Relaxed structures: Fm-3m ScSb(100) on Fm-3m NaBr(100)

1 cell of ScSb(100) on 1 of NaBr(100), with [01-1] along [011]; the film is strained by +0.3% and +0.3% in the plane and +0.1% along its normal. The learned potential PET-MAD placed the film on the substrate, for up to three pairs of terminations. DFT then relaxed up to 6 Å on each side of the interface, with the rest of the substrate held and the rest of the film rigid, and the same atoms of each slab alone.

The interface (7 Br, 7 Na, 4 Sb and 4 Sc atoms), relaxed in r2SCAN+rVV10:
22
Lattice="4.165 0 0 0 4.165 0 0 0 43.2" pbc="T T F"
Br 2.084 2.077 6.769
Na 0.003 4.162 6.899
Na 2.091 2.085 9.76
Br 0 4.162 9.797
Na 0 0 12.73
Br 2.083 2.083 12.73
Br 0 0 15.675
Na 2.083 2.083 15.675
Na 0 0 18.62
Br 2.083 2.083 18.62
Br 0.002 0.013 21.558
Na 2.085 2.097 21.567
Na 0.005 0.021 24.462
Br 2.087 2.104 24.546
Sb 0.006 0.026 27.518
Sc 2.088 2.109 27.564
Sc 0.006 0.028 30.444
Sb 2.088 2.11 30.489
Sb 0.006 0.028 33.363
Sc 2.09 2.11 33.452
Sc 0.004 0.033 36.189
Sb 2.089 2.112 36.481

The strained slab of Fm-3m ScSb(100) alone (4 Sb and 4 Sc atoms), relaxed in r2SCAN+rVV10:
8
Lattice="4.165 0 0 0 4.165 0 0 0 22.4" pbc="T T F"
Sb 0.007 0.03 6.675
Sc 2.089 2.113 6.941
Sc 0.007 0.028 9.67
Sb 2.089 2.11 9.79
Sb 0.006 0.024 12.626
Sc 2.09 2.106 12.716
Sc 0.004 0.029 15.452
Sb 2.089 2.108 15.745
